Relaxed surfaces of YIn2Li3S6 (C2/m)

Miller indices refer to the conventional cell with roughly a = 6.5 Å, b = 11.2 Å, c = 6.4 Å, beta = 109.7°. A slab's termination, or an adsorbate's site, needn't be the most stable one. Unless it was free, the lattice is the bulk crystal's, which may come from another functional.

A (131) slab (8 In, 12 Li, 24 S and 4 Y atoms), relaxed in r2SCAN+rVV10:
48
Lattice="8.2751 0 0 3.2337 9.969 0 0 0 23.3069" pbc="T T F"
S 7.006 0.416 7.449
S 5.425 3.713 7.442
S 3.707 7.154 7.472
S 7.106 8.777 7.544
S 2.137 2.01 7.6
S 8.648 5.511 7.593
Li 7.776 2.893 7.719
Y 2.954 4.625 7.682
Li 6.17 6.225 7.723
Li 4.465 9.551 7.697
In 4.66 1.3 7.786
In 9.584 7.965 7.795
Li 7.124 0.453 10.076
Li 5.42 3.771 10.101
In 8.676 5.427 10.246
Li 3.719 7.105 10.163
In 2.102 2.09 10.256
S 7.913 2.938 10.257
S 2.884 4.59 10.323
Y 7.012 8.747 10.284
S 4.611 1.35 10.352
S 6.178 6.18 10.359
S 9.57 7.88 10.359
S 4.454 9.607 10.357
S 2.131 2.053 12.95
S 5.291 3.779 12.948
S 8.682 5.48 12.948
S 7.016 0.341 12.955
Y 7.849 2.912 13.023
S 3.702 7.07 12.984
S 6.948 8.722 13.05
Li 2.867 4.555 13.144
In 6.185 6.232 13.06
In 4.484 9.569 13.05
Li 4.503 1.237 13.23
Li 9.441 7.888 13.206
In 6.967 0.391 15.521
In 5.276 3.695 15.512
Li 2.121 2.109 15.609
Li 8.691 5.435 15.584
Y 3.632 7.035 15.625
Li 7.084 8.766 15.588
S 6.213 6.148 15.714
S 4.448 9.649 15.707
S 7.755 2.883 15.763
S 2.879 4.506 15.835
S 4.622 1.274 15.858
S 9.436 7.946 15.865

A (10-1) slab (8 In, 12 Li, 24 S and 4 Y atoms), relaxed in r2SCAN+rVV10:
48
Lattice="7.3912 0 0 0 11.1774 0 0 0 23.318" pbc="T T F"
S 1.816 3.668 7.447
S 1.816 7.509 7.447
S 1.782 0 7.52
S 5.636 0 7.528
S 5.51 3.631 7.616
S 5.51 7.547 7.616
Li 3.596 1.917 7.689
Y 0.011 5.589 7.697
Li 3.596 9.26 7.689
In 0.069 1.849 7.802
Li 3.581 5.589 7.752
In 0.069 9.329 7.802
Li 1.845 3.687 10.109
Li 1.845 7.49 10.109
Li 1.853 0 10.158
Y 5.516 0 10.278
In 5.505 3.72 10.266
S 3.683 5.589 10.271
S 7.347 5.589 10.339
In 5.505 7.458 10.266
S 0.016 1.923 10.362
S 3.621 1.914 10.367
S 0.016 9.254 10.362
S 3.621 9.264 10.367
S 1.797 0 12.978
S 5.461 0 13.047
S 1.737 3.665 12.956
S 5.524 3.675 12.951
Y 3.628 5.589 13.04
S 1.737 7.512 12.956
S 5.524 7.503 12.951
In 3.639 1.869 13.052
In 3.639 9.308 13.052
Li 7.299 1.901 13.209
Li 7.291 5.589 13.16
Li 7.299 9.276 13.209
In 1.684 3.74 15.516
In 1.684 7.437 15.516
Y 1.742 0 15.621
Li 5.563 0 15.566
Li 5.548 3.671 15.629
Li 5.548 7.506 15.629
S 3.634 1.958 15.702
S 3.634 9.22 15.702
S 3.508 5.589 15.79
S 7.362 5.589 15.798
S 7.328 1.92 15.871
S 7.328 9.257 15.871

A (11-1) slab (6 In, 9 Li, 18 S and 3 Y atoms), relaxed in r2SCAN+rVV10:
36
Lattice="6.4521 0 0 2.1529 7.0707 0 0 0 29.6764" pbc="T T F"
S 1.98 5.13 7.387
Li 2.866 3.023 8.422
In 3.822 6.177 8.482
S 3.521 0.647 8.704
S 4.935 3.989 9.25
Y 7.059 5.567 9.651
Li 6.076 2.049 10.317
S 2.723 6.855 10.731
S 1.714 3.284 10.826
Li 2.755 1.023 11.252
In 3.837 4.547 11.623
S 5.935 5.843 12.298
S 4.884 2.267 12.401
Li 5.954 0.054 13.217
In 7.017 3.631 13.202
S 2.695 4.961 13.935
S 1.539 1.338 14.077
Y 3.771 2.649 14.838
Li 4.848 6.184 14.838
S 6.004 3.959 15.599
S 4.848 0.337 15.741
In 0.526 1.667 16.475
Li 8.041 5.244 16.46
S 2.659 3.031 17.275
S 3.76 6.526 17.378
In 3.706 0.751 18.054
Li 4.788 4.275 18.425
S 5.829 2.014 18.85
S 6.972 5.513 18.945
Li 1.466 3.248 19.359
Y 2.637 6.801 20.025
S 2.607 1.308 20.426
S 4.021 4.65 20.973
In 5.873 6.191 21.195
Li 4.677 2.275 21.254
S 5.562 0.168 22.29

A (001) slab (8 In, 12 Li, 24 S and 4 Y atoms), relaxed in r2SCAN+rVV10:
48
Lattice="6.4521 0 0 -0.0071 11.1712 0 0 0 27.3115" pbc="T T F"
Li 5.931 2.874 7.98
Li 2.696 8.326 8.01
Li 5.869 10.26 8.027
S 3.72 10.251 8.945
S 0.497 0.924 8.955
S 3.824 2.774 8.992
S 0.471 4.731 9.01
S 3.674 6.471 9.018
S 0.568 8.441 8.97
In 4.828 0.971 10.535
Y 1.64 2.834 10.54
In 4.838 4.646 10.502
In 1.629 6.475 10.548
Y 4.825 8.34 10.586
In 1.599 10.243 10.56
S 2.708 0.85 12.072
S 5.865 2.79 12.106
S 2.755 4.704 12.128
S 5.984 6.453 12.096
S 2.6 8.386 12.105
S 5.921 10.328 12.084
Li 0.52 0.964 13.619
Li 0.464 4.635 13.649
Li 3.709 10.265 13.649
Li 3.828 2.805 13.663
Li 3.772 6.475 13.692
Li 0.576 8.345 13.663
S 4.76 0.986 15.216
S 1.537 2.735 15.183
S 4.879 4.65 15.206
S 1.584 6.59 15.24
S 4.816 8.283 15.228
S 1.685 10.225 15.206
Y 5.912 10.271 16.725
In 2.663 0.964 16.763
In 5.907 2.794 16.81
Y 2.652 4.605 16.772
In 5.916 6.468 16.777
In 2.686 8.368 16.751
S 0.618 0.969 18.294
S 3.821 2.709 18.301
S 0.468 4.666 18.319
S 3.717 10.169 18.341
S 3.795 6.515 18.356
S 0.565 8.359 18.366
Li 4.813 4.565 19.332
Li 4.868 8.351 19.285
Li 1.589 10.285 19.302

A (131) slab (12 In, 18 Li, 36 S and 6 Y atoms), relaxed in r2SCAN+rVV10 with the first 24 atoms held:
72
Lattice="8.2751 0 0 3.2337 9.969 0 0 0 28.5543" pbc="T T F"
S 2.126 2.047 12.947
Li 2.906 4.566 12.933
S 3.706 7.078 12.897
S 7.028 0.345 12.974
Li 4.524 1.264 12.998
Y 7.853 2.915 12.965
S 5.304 3.782 12.984
S 8.677 5.485 12.957
In 6.177 6.236 12.96
Li 9.47 7.899 12.965
S 6.958 8.72 13.033
In 4.487 9.562 12.97
S 4.551 1.249 15.521
In 7.022 0.407 15.584
Li 2.039 2.07 15.589
In 5.332 3.733 15.594
S 2.831 4.484 15.598
Li 8.603 5.403 15.622
S 6.205 6.187 15.571
Y 3.656 7.054 15.589
S 9.383 7.921 15.607
Li 6.985 8.705 15.556
S 4.481 9.624 15.58
S 7.802 2.891 15.657
S 7.006 0.418 7.425
S 5.428 3.713 7.407
S 3.71 7.156 7.445
S 7.109 8.782 7.519
S 2.141 2.016 7.577
S 8.656 5.514 7.575
In 4.659 1.302 7.748
Li 7.78 2.899 7.684
Y 2.958 4.628 7.651
Li 6.178 6.229 7.677
Li 4.469 9.553 7.657
In 9.585 7.965 7.755
Li 7.122 0.455 10.062
Li 5.426 3.768 10.079
In 2.098 2.091 10.247
S 7.91 2.941 10.211
In 8.682 5.427 10.248
Li 3.715 7.107 10.173
S 4.613 1.352 10.323
S 2.892 4.586 10.296
S 6.185 6.176 10.294
S 9.567 7.885 10.324
Y 7.007 8.749 10.271
S 4.454 9.614 10.296
S 1.941 2.084 18.23
S 6.895 8.617 18.231
S 7.055 0.355 18.258
Y 4.501 1.22 18.283
S 5.324 3.793 18.26
In 2.827 4.542 18.306
S 8.617 5.383 18.258
S 3.599 7.028 18.343
In 9.411 7.878 18.308
Li 7.794 2.862 18.381
Li 6.083 6.201 18.475
Li 4.387 9.514 18.493
In 1.923 2.004 20.8
In 6.85 8.667 20.807
Li 7.04 0.416 20.897
Li 5.331 3.74 20.877
Y 8.551 5.341 20.903
Li 3.728 7.07 20.871
S 4.4 1.187 21.035
S 2.853 4.455 20.98
S 9.367 7.953 20.977
S 7.799 2.813 21.109
S 6.081 6.256 21.148
S 4.502 9.551 21.13

A (10-1) slab (12 In, 18 Li, 36 S and 6 Y atoms), relaxed in r2SCAN+rVV10 with the first 24 atoms held:
72
Lattice="7.3912 0 0 0 11.1774 0 0 0 28.5577" pbc="T T F"
S 1.798 0 12.89
S 5.467 0 13.048
In 3.632 1.856 12.969
Li 7.328 1.909 12.969
S 1.749 3.665 12.985
S 5.515 3.665 12.953
Y 3.632 5.589 12.969
Li 7.328 5.589 12.969
S 1.749 7.513 12.985
S 5.515 7.513 12.953
In 3.632 9.321 12.969
Li 7.328 9.268 12.969
S 7.31 5.589 15.51
Y 1.753 0 15.589
Li 5.449 0 15.589
S 3.636 1.924 15.573
S 7.261 1.924 15.605
In 1.753 3.733 15.589
Li 5.449 3.679 15.589
In 1.753 7.445 15.589
Li 5.449 7.498 15.589
S 3.636 9.253 15.573
S 7.261 9.253 15.605
S 3.588 5.589 15.668
S 1.826 3.668 7.413
S 1.826 7.509 7.413
S 1.787 0 7.496
S 5.646 0 7.516
S 5.525 3.633 7.596
S 5.525 7.545 7.596
Li 3.608 1.914 7.659
Y 0.024 5.589 7.671
Li 3.595 5.589 7.709
Li 3.608 9.263 7.659
In 0.077 1.849 7.767
In 0.077 9.329 7.767
Li 1.851 3.691 10.097
Li 1.851 7.487 10.097
Li 1.857 0 10.17
S 3.687 5.589 10.217
Y 5.521 0 10.278
S 0.022 1.929 10.334
S 3.629 1.917 10.306
In 5.511 3.72 10.26
S 7.36 5.589 10.317
In 5.511 7.457 10.26
S 0.022 9.249 10.334
S 3.629 9.26 10.306
S 5.416 0 18.241
S 5.364 3.66 18.223
S 5.364 7.517 18.223
S 1.698 0 18.341
In 7.266 1.868 18.298
S 1.756 3.671 18.252
Y 7.256 5.589 18.28
S 1.756 7.506 18.252
In 7.266 9.309 18.298
Li 3.529 5.589 18.388
Li 3.534 1.898 18.461
Li 3.534 9.279 18.461
Li 1.791 0 20.849
In 5.308 3.74 20.791
In 5.308 7.437 20.791
Y 5.361 0 20.887
Li 1.778 3.675 20.899
Li 1.778 7.503 20.899
S 7.252 1.956 20.962
S 7.131 5.589 21.042
S 7.252 9.221 20.962
S 3.56 1.92 21.145
S 3.599 5.589 21.062
S 3.56 9.257 21.145
